Relaxed structures: P63/mmc Mg(0001) on Aea2 Si2CN4(100)

15 cells of Mg(0001) on 4 of Si2CN4(100), with [11-20] along [001]; the film is strained by +2.6% and +2.4% in the plane and −1.1% along its normal. The learned potential PET-MAD placed the film on the substrate, for up to three pairs of terminations. DFT then relaxed up to 6 Å on each side of the interface, with the rest of the substrate held and the rest of the film rigid, and the same atoms of each slab alone.

The interface (C28Mg75N112Si56), relaxed in r2SCAN+rVV10:
271
Lattice="9.6703 0 0 4.8351 13.9368 0 0 0 43.2" pbc="T T F"
N 4.102 2.68 6.722
N 8.937 2.68 6.722
N 6.52 9.649 6.722
N 11.355 9.649 6.722
N 1.886 0.836 7.147
N 6.722 0.836 7.147
N 4.304 7.804 7.147
N 9.139 7.804 7.147
Si 2.612 2.332 7.216
Si 7.447 2.332 7.216
N 4.683 5.425 7.209
N 9.518 5.425 7.209
C 4.548 6.603 7.178
C 9.383 6.603 7.178
Si 5.03 9.3 7.216
Si 9.865 9.3 7.216
N 7.101 12.393 7.209
N 11.936 12.393 7.209
C 6.965 13.571 7.178
C 11.8 13.571 7.178
Si 4.814 3.79 7.738
Si 9.649 3.79 7.738
Si 7.231 10.758 7.738
Si 12.066 10.758 7.738
N 1.663 3.497 8.014
N 6.498 3.497 8.014
N 4.08 10.465 8.014
N 8.915 10.465 8.014
N 4.098 3.741 9.354
N 8.933 3.741 9.354
N 6.515 10.709 9.354
N 11.35 10.709 9.354
Si 2.419 4.102 9.473
Si 7.254 4.102 9.473
Si 4.836 11.07 9.473
Si 9.671 11.07 9.473
N 2.147 5.763 9.656
N 6.982 5.763 9.656
N 4.565 12.732 9.656
N 9.4 12.732 9.656
C 7.036 6.93 9.955
C 11.871 6.93 9.955
C 9.453 13.898 9.955
C 14.289 13.898 9.955
N 4.607 1.131 10.241
N 9.442 1.131 10.241
N 7.025 8.1 10.241
N 11.86 8.1 10.241
Si 4.839 2.788 10.581
Si 9.675 2.788 10.581
Si 7.257 9.756 10.581
Si 12.092 9.756 10.581
N 1.672 3.189 10.74
N 6.507 3.189 10.74
N 4.089 10.158 10.74
N 8.925 10.158 10.74
N 4.098 3.167 12.092
N 8.934 3.167 12.092
N 6.516 10.136 12.092
N 11.351 10.136 12.092
Si 2.423 2.816 12.246
Si 7.258 2.816 12.246
Si 4.841 9.784 12.246
Si 9.676 9.784 12.246
N 2.144 1.196 12.631
N 6.979 1.196 12.631
N 4.561 8.164 12.631
N 9.396 8.164 12.631
C 2.175 0 12.772
C 7.01 0 12.772
C 4.593 6.968 12.772
C 9.428 6.968 12.772
N 4.561 5.772 12.913
N 9.396 5.772 12.913
N 6.979 12.741 12.913
N 11.814 12.741 12.913
Si 4.841 4.153 13.297
Si 9.676 4.153 13.297
Si 7.258 11.121 13.297
Si 12.093 11.121 13.297
N 1.681 3.801 13.452
N 6.516 3.801 13.452
N 4.098 10.769 13.452
N 8.934 10.769 13.452
N 4.098 3.801 14.815
N 8.934 3.801 14.815
N 6.516 10.769 14.815
N 11.351 10.769 14.815
Si 2.423 4.153 14.969
Si 7.258 4.153 14.969
Si 4.841 11.121 14.969
Si 9.676 11.121 14.969
N 2.144 5.772 15.354
N 6.979 5.772 15.354
N 4.561 12.741 15.354
N 9.396 12.741 15.354
C 4.593 0 15.495
C 9.428 0 15.495
C 7.01 6.968 15.495
C 11.846 6.968 15.495
N 4.561 1.196 15.636
N 9.396 1.196 15.636
N 6.979 8.164 15.636
N 11.814 8.164 15.636
Si 4.841 2.816 16.021
Si 9.676 2.816 16.021
Si 7.258 9.784 16.021
Si 12.093 9.784 16.021
N 1.681 3.167 16.175
N 6.516 3.167 16.175
N 4.098 10.136 16.175
N 8.934 10.136 16.175
N 4.098 3.167 17.538
N 8.934 3.167 17.538
N 6.516 10.136 17.538
N 11.351 10.136 17.538
Si 2.423 2.816 17.693
Si 7.258 2.816 17.693
Si 4.841 9.784 17.693
Si 9.676 9.784 17.693
N 2.144 1.196 18.077
N 6.979 1.196 18.077
N 4.561 8.164 18.077
N 9.396 8.164 18.077
C 2.175 0 18.218
C 7.01 0 18.218
C 4.593 6.968 18.218
C 9.428 6.968 18.218
N 4.561 5.772 18.36
N 9.396 5.772 18.36
N 6.979 12.741 18.36
N 11.814 12.741 18.36
Si 4.841 4.153 18.744
Si 9.676 4.153 18.744
Si 7.258 11.121 18.744
Si 12.093 11.121 18.744
N 1.681 3.801 18.899
N 6.516 3.801 18.899
N 4.098 10.769 18.899
N 8.934 10.769 18.899
N 4.072 3.788 20.244
N 8.92 3.813 20.257
N 11.353 10.746 20.259
N 6.523 10.763 20.258
Si 2.394 4.124 20.431
Si 7.261 4.227 20.398
Si 4.854 11.143 20.409
Si 9.675 11.101 20.434
N 7.07 5.888 20.665
N 4.635 12.786 20.737
N 9.379 12.737 20.801
N 2.096 5.744 20.854
C 11.91 6.939 20.937
C 9.52 13.932 20.901
C 9.388 0.024 20.971
N 4.782 1.192 21.004
C 7.002 7.043 20.991
N 12.004 8.135 21.034
N 9.245 1.197 21.213
N 6.877 8.194 21.334
Si 4.862 2.833 21.434
Si 9.598 2.833 21.497
Si 7.229 9.848 21.535
Si 12.142 9.772 21.453
N 1.627 3.105 21.598
N 6.487 3.325 21.645
N 8.932 10.096 21.643
N 4.13 10.183 21.645
N 4.056 3.183 22.928
N 2.496 0.852 23.006
Si 2.44 2.599 23.038
N 8.83 3.279 22.991
N 11.345 10.096 22.953
N 6.511 10.385 23.015
N 4.857 5.977 23.134
N 9.694 7.788 23.125
Si 9.732 9.537 23.084
N 11.943 12.885 23.132
Si 7.148 2.987 23.206
Si 4.834 10.024 23.23
C 7.006 0.139 23.295
C 4.819 7.155 23.377
C 7.652 13.727 23.461
N 6.834 1.318 23.58
C 9.855 6.686 23.578
N 4.766 8.323 23.793
Si 4.7 4.419 24.018
Si 12.032 11.348 24.009
N 8.035 12.681 23.996
N 10.026 5.601 24.128
Si 9.775 3.831 24.336
Si 7.476 10.996 24.345
N 1.639 3.12 24.404
N 3.985 10.924 24.36
N 6.316 3.852 24.459
N 8.933 10.036 24.514
Mg 8.378 8.493 25.939
Mg 5.387 2.516 25.99
Mg 6.811 5.286 25.963
Mg 5.104 8.159 26.011
Mg 10.142 10.955 26.022
Mg 8.359 13.59 26.125
Mg 2.006 2.465 26.258
Mg 3.467 5.296 26.251
Mg 13.228 10.949 26.348
Mg 11.629 13.692 26.293
Mg 9.874 5.641 26.37
Mg 5.097 13.804 26.422
Mg 8.536 2.668 26.465
Mg 11.654 8.153 26.454
Mg 6.533 11.011 26.711
Mg 6.797 7.249 28.537
Mg 3.635 1.688 28.694
Mg 5.189 4.442 28.709
Mg 1.892 4.461 28.748
Mg 9.968 12.776 28.713
Mg 6.785 1.695 28.755
Mg 8.342 4.517 28.841
Mg 3.585 7.169 28.782
Mg 9.937 7.312 28.823
Mg 8.387 10.035 28.819
Mg 11.558 10.05 28.804
Mg 13.221 12.782 28.818
Mg 10.022 1.715 28.879
Mg 5.051 9.913 28.872
Mg 6.779 12.918 28.878
Mg 1.937 2.602 31.334
Mg 5.161 2.602 31.334
Mg 8.384 2.602 31.334
Mg 3.549 5.389 31.334
Mg 6.772 5.389 31.334
Mg 9.996 5.389 31.334
Mg 5.161 8.177 31.334
Mg 8.384 8.177 31.334
Mg 11.607 8.177 31.334
Mg 6.772 10.964 31.334
Mg 9.996 10.964 31.334
Mg 13.219 10.964 31.334
Mg 5.161 13.751 31.334
Mg 8.384 13.751 31.334
Mg 11.607 13.751 31.334
Mg 3.55 1.678 33.919
Mg 6.773 1.678 33.919
Mg 9.997 1.678 33.919
Mg 1.938 4.466 33.919
Mg 5.162 4.466 33.919
Mg 8.385 4.466 33.919
Mg 3.55 7.253 33.919
Mg 6.773 7.253 33.919
Mg 9.997 7.253 33.919
Mg 5.162 10.04 33.919
Mg 8.385 10.04 33.919
Mg 11.608 10.04 33.919
Mg 6.773 12.828 33.919
Mg 9.997 12.828 33.919
Mg 13.22 12.828 33.919
Mg 1.938 2.603 36.504
Mg 5.162 2.603 36.504
Mg 8.385 2.603 36.504
Mg 3.55 5.391 36.504
Mg 6.774 5.391 36.504
Mg 9.997 5.391 36.504
Mg 5.162 8.178 36.504
Mg 8.385 8.178 36.504
Mg 11.609 8.178 36.504
Mg 6.774 10.965 36.504
Mg 9.997 10.965 36.504
Mg 13.22 10.965 36.504
Mg 5.162 13.753 36.504
Mg 8.385 13.753 36.504
Mg 11.609 13.753 36.504

The strained slab of P63/mmc Mg(0001) alone (Mg75), relaxed in r2SCAN+rVV10:
75
Lattice="9.6703 0 0 4.8351 13.9368 0 0 0 24" pbc="T T F"
Mg 1.86 2.6 6.845
Mg 5.084 2.601 6.846
Mg 8.306 2.602 6.845
Mg 3.471 5.389 6.847
Mg 6.693 5.389 6.845
Mg 9.917 5.389 6.844
Mg 5.082 8.176 6.847
Mg 8.305 8.174 6.847
Mg 11.528 8.175 6.844
Mg 6.692 10.962 6.845
Mg 9.915 10.962 6.844
Mg 13.139 10.963 6.843
Mg 11.528 13.748 6.846
Mg 5.079 13.75 6.846
Mg 8.305 13.752 6.846
Mg 3.474 1.678 9.426
Mg 6.697 1.672 9.426
Mg 9.92 1.675 9.426
Mg 1.858 4.461 9.426
Mg 5.085 4.463 9.426
Mg 8.305 4.464 9.426
Mg 9.916 7.249 9.426
Mg 3.468 7.251 9.426
Mg 6.69 7.25 9.427
Mg 5.08 10.04 9.426
Mg 8.303 10.036 9.425
Mg 11.526 10.038 9.424
Mg 6.697 12.826 9.425
Mg 9.918 12.825 9.426
Mg 13.142 12.822 9.426
Mg 1.86 2.6 11.986
Mg 5.083 2.6 11.986
Mg 8.306 2.6 11.986
Mg 3.471 5.388 11.986
Mg 6.695 5.388 11.986
Mg 9.918 5.388 11.986
Mg 5.083 8.175 11.986
Mg 8.306 8.175 11.986
Mg 11.53 8.175 11.986
Mg 6.695 10.962 11.986
Mg 9.918 10.962 11.986
Mg 13.142 10.962 11.986
Mg 5.083 13.749 11.986
Mg 8.306 13.749 11.986
Mg 11.53 13.749 11.986
Mg 3.472 1.676 14.571
Mg 6.696 1.676 14.571
Mg 9.919 1.676 14.571
Mg 1.861 4.464 14.571
Mg 5.084 4.464 14.571
Mg 8.307 4.464 14.571
Mg 3.472 7.251 14.571
Mg 6.696 7.251 14.571
Mg 9.919 7.251 14.571
Mg 5.084 10.038 14.571
Mg 8.307 10.038 14.571
Mg 11.531 10.038 14.571
Mg 6.696 12.826 14.571
Mg 9.919 12.826 14.571
Mg 13.143 12.826 14.571
Mg 1.861 2.601 17.157
Mg 5.084 2.601 17.157
Mg 8.308 2.601 17.157
Mg 3.473 5.389 17.157
Mg 6.696 5.389 17.157
Mg 9.919 5.389 17.157
Mg 5.084 8.176 17.157
Mg 8.308 8.176 17.157
Mg 11.531 8.176 17.157
Mg 6.696 10.963 17.157
Mg 9.919 10.963 17.157
Mg 13.143 10.963 17.157
Mg 5.084 13.751 17.157
Mg 8.308 13.751 17.157
Mg 11.531 13.751 17.157
